Relaxed structures: Ru(0001) on LaScO3(100) (orthorhombic perovskite structure)

The metal film is strained to fit the substrate, and the learned potential PET-MAD placed it. DFT then relaxed the substrate's upper half and the film's two nearest planes, with the rest of the film rigid.

The strained film alone (80 Ru atoms), relaxed in r2SCAN+rVV10:
80
Lattice="0 5.6646 0 -24.2141 0 0 0 0 29.6213" pbc="T T F"
Ru -21.483 0.884 17.86
Ru -16.615 0.892 17.857
Ru -11.807 0.886 17.856
Ru -6.965 0.884 17.855
Ru -2.102 0.879 17.862
Ru -23.895 2.307 17.858
Ru -19.062 2.33 17.856
Ru -14.21 2.252 17.856
Ru -9.364 2.338 17.859
Ru -4.523 2.319 17.861
Ru -21.455 3.724 17.857
Ru -16.646 3.712 17.86
Ru -11.783 3.716 17.859
Ru -6.964 3.711 17.86
Ru -2.107 3.722 17.861
Ru -23.896 5.123 17.86
Ru -19.068 5.107 17.854
Ru -9.359 5.096 17.858
Ru -4.518 5.121 17.856
Ru -14.211 5.179 17.857
Ru -23.103 0.89 19.841
Ru -18.259 0.886 19.84
Ru -13.406 0.881 19.85
Ru -8.574 0.886 19.838
Ru -3.729 0.886 19.841
Ru -20.677 2.3 19.843
Ru -15.834 2.305 19.843
Ru -10.992 2.302 19.842
Ru -6.151 2.296 19.841
Ru -1.305 2.298 19.842
Ru -23.095 3.713 19.843
Ru -18.255 3.72 19.845
Ru -13.419 3.72 19.836
Ru -3.732 3.721 19.846
Ru -20.674 5.135 19.844
Ru -15.833 5.133 19.841
Ru -10.991 5.134 19.84
Ru -6.151 5.138 19.84
Ru -1.306 5.14 19.844
Ru -8.569 3.718 19.852
Ru -21.476 0.886 21.91
Ru -16.633 0.886 21.91
Ru -11.79 0.886 21.91
Ru -6.947 0.886 21.91
Ru -2.105 0.886 21.91
Ru -23.897 2.302 21.91
Ru -19.054 2.302 21.91
Ru -14.212 2.302 21.91
Ru -9.369 2.302 21.91
Ru -4.526 2.302 21.91
Ru -21.476 3.719 21.91
Ru -16.633 3.719 21.91
Ru -11.79 3.719 21.91
Ru -6.947 3.719 21.91
Ru -2.105 3.719 21.91
Ru -23.897 5.135 21.91
Ru -19.054 5.135 21.91
Ru -14.212 5.135 21.91
Ru -9.369 5.135 21.91
Ru -4.526 5.135 21.91
Ru -23.09 0.886 24.038
Ru -18.247 0.886 24.038
Ru -13.405 0.886 24.038
Ru -8.562 0.886 24.038
Ru -3.719 0.886 24.038
Ru -20.669 2.302 24.038
Ru -15.826 2.302 24.038
Ru -10.983 2.302 24.038
Ru -6.14 2.302 24.038
Ru -1.298 2.302 24.038
Ru -23.09 3.719 24.038
Ru -18.247 3.719 24.038
Ru -13.405 3.719 24.038
Ru -8.562 3.719 24.038
Ru -3.719 3.719 24.038
Ru -20.669 5.135 24.038
Ru -15.826 5.135 24.038
Ru -10.983 5.135 24.038
Ru -6.14 5.135 24.038
Ru -1.298 5.135 24.038

The substrate's slab alone (24 La, 72 O and 24 Sc atoms), relaxed in r2SCAN+rVV10:
120
Lattice="0 5.6646 0 -24.2141 0 0 0 0 29.6213" pbc="T T F"
O -24.095 0.891 5.5
O -20.298 0.891 5.501
O -16.024 0.891 5.5
O -12.227 0.891 5.501
O -7.952 0.891 5.5
O -4.155 0.891 5.501
O -22.197 3.338 6.114
O -14.126 3.338 6.114
O -6.054 3.338 6.114
La -18.161 0.109 6.211
La -10.09 0.109 6.211
La -2.018 0.109 6.211
Sc -24.113 2.668 6.434
Sc -20.281 2.668 6.433
Sc -16.042 2.668 6.434
Sc -12.209 2.668 6.433
Sc -7.97 2.668 6.434
Sc -4.138 2.668 6.433
O -18.161 2.457 6.499
O -10.089 2.457 6.499
O -2.018 2.457 6.499
La -22.197 5.635 6.536
La -14.126 5.635 6.536
La -6.055 5.635 6.536
O -19.796 4.466 7.526
O -16.525 4.466 7.526
O -11.725 4.466 7.526
O -8.454 4.466 7.526
O -3.653 4.466 7.526
O -0.382 4.466 7.526
O -23.802 1.718 8.153
O -20.59 1.719 8.154
O -15.73 1.718 8.153
O -12.518 1.719 8.154
O -7.659 1.718 8.153
O -4.447 1.719 8.154
La -18.162 2.933 8.971
La -10.09 2.933 8.971
La -2.019 2.933 8.971
O -22.197 5.099 9.076
O -14.125 5.099 9.076
O -6.054 5.099 9.076
Sc -24.192 5.636 9.234
Sc -20.202 5.636 9.233
Sc -16.12 5.636 9.234
Sc -12.13 5.636 9.233
Sc -8.049 5.636 9.234
Sc -4.059 5.636 9.233
O -18.161 0.529 9.326
O -10.089 0.529 9.326
O -2.018 0.529 9.326
La -22.197 2.774 9.602
La -14.125 2.774 9.602
La -6.054 2.774 9.602
O -19.761 3.99 10.446
O -16.56 3.99 10.446
O -11.69 3.99 10.446
O -8.489 3.99 10.446
O -3.618 3.99 10.446
O -0.418 3.99 10.446
O -23.797 1.158 10.974
O -20.596 1.158 10.974
O -15.725 1.158 10.974
O -12.525 1.158 10.974
O -7.654 1.158 10.974
O -4.453 1.158 10.974
La -18.161 5.606 11.819
La -10.09 5.606 11.819
La -2.019 5.606 11.819
O -22.197 3.361 12.096
O -14.126 3.361 12.096
O -6.054 3.361 12.096
Sc -20.156 2.803 12.186
Sc -16.166 2.803 12.186
Sc -12.085 2.803 12.186
Sc -8.095 2.803 12.186
Sc -4.013 2.803 12.186
Sc -0.024 2.803 12.186
O -18.161 2.267 12.344
O -10.09 2.267 12.344
O -2.019 2.267 12.344
La -22.196 0.102 12.449
La -14.125 0.102 12.449
La -6.053 0.102 12.449
O -16.556 4.549 13.267
O -8.485 4.549 13.267
O -0.414 4.549 13.267
O -19.768 4.551 13.266
O -11.697 4.551 13.266
O -3.626 4.551 13.266
O -23.833 1.632 13.892
O -20.561 1.633 13.892
O -15.762 1.632 13.892
O -12.49 1.633 13.892
O -7.69 1.632 13.892
O -4.419 1.633 13.892
La -18.16 2.802 14.883
La -10.089 2.802 14.883
La -2.018 2.802 14.883
O -22.197 5.29 14.921
O -14.126 5.29 14.921
O -6.054 5.29 14.921
Sc -20.077 5.5 14.986
Sc -16.245 5.5 14.986
Sc -12.006 5.5 14.986
Sc -8.174 5.5 14.986
Sc -3.935 5.5 14.986
Sc -0.102 5.5 14.986
La -22.196 2.941 15.206
La -14.125 2.941 15.206
La -6.054 2.941 15.206
O -18.161 0.505 15.306
O -10.09 0.505 15.306
O -2.018 0.505 15.306
O -20.059 3.723 15.918
O -16.262 3.723 15.919
O -11.988 3.723 15.918
O -8.191 3.723 15.919
O -3.917 3.723 15.918
O -0.119 3.723 15.919

The strained film alone (80 Ru atoms), relaxed in r2SCAN+rVV10:
80
Lattice="0 5.6646 0 -24.2141 0 0 0 0 29.6213" pbc="T T F"
Ru -21.391 0.232 18.312
Ru -16.549 0.232 18.312
Ru -11.706 0.232 18.312
Ru -6.863 0.232 18.312
Ru -2.02 0.232 18.312
Ru -23.813 1.648 18.312
Ru -18.97 1.648 18.312
Ru -14.127 1.648 18.312
Ru -9.284 1.648 18.312
Ru -4.441 1.648 18.312
Ru -21.391 3.064 18.312
Ru -16.549 3.064 18.312
Ru -11.706 3.064 18.312
Ru -6.863 3.064 18.312
Ru -2.02 3.064 18.312
Ru -23.813 4.48 18.312
Ru -18.97 4.48 18.312
Ru -14.127 4.48 18.312
Ru -9.284 4.48 18.312
Ru -4.441 4.48 18.312
Ru -23.013 0.232 20.299
Ru -18.17 0.232 20.299
Ru -13.327 0.232 20.299
Ru -8.485 0.232 20.299
Ru -3.642 0.232 20.299
Ru -20.592 1.648 20.299
Ru -15.749 1.648 20.299
Ru -10.906 1.648 20.299
Ru -6.063 1.648 20.299
Ru -1.22 1.648 20.299
Ru -23.013 3.064 20.299
Ru -18.17 3.064 20.299
Ru -13.327 3.064 20.299
Ru -8.485 3.064 20.299
Ru -3.642 3.064 20.299
Ru -20.592 4.48 20.299
Ru -15.749 4.48 20.299
Ru -10.906 4.48 20.299
Ru -6.063 4.48 20.299
Ru -1.22 4.48 20.299
Ru -21.386 0.232 22.36
Ru -16.543 0.232 22.36
Ru -11.7 0.232 22.36
Ru -6.857 0.232 22.36
Ru -2.014 0.232 22.36
Ru -23.807 1.648 22.36
Ru -18.964 1.648 22.36
Ru -14.121 1.648 22.36
Ru -9.279 1.648 22.36
Ru -4.436 1.648 22.36
Ru -21.386 3.064 22.36
Ru -16.543 3.064 22.36
Ru -11.7 3.064 22.36
Ru -6.857 3.064 22.36
Ru -2.014 3.064 22.36
Ru -23.807 4.481 22.36
Ru -18.964 4.481 22.36
Ru -14.121 4.481 22.36
Ru -9.279 4.481 22.36
Ru -4.436 4.481 22.36
Ru -23 0.232 24.488
Ru -18.157 0.232 24.488
Ru -13.314 0.232 24.488
Ru -8.472 0.232 24.488
Ru -3.629 0.232 24.488
Ru -20.579 1.648 24.488
Ru -15.736 1.648 24.488
Ru -10.893 1.648 24.488
Ru -6.05 1.648 24.488
Ru -1.207 1.648 24.488
Ru -23 3.064 24.488
Ru -18.157 3.064 24.488
Ru -13.314 3.064 24.488
Ru -8.472 3.064 24.488
Ru -3.629 3.064 24.488
Ru -20.579 4.481 24.488
Ru -15.736 4.481 24.488
Ru -10.893 4.481 24.488
Ru -6.05 4.481 24.488
Ru -1.207 4.481 24.488
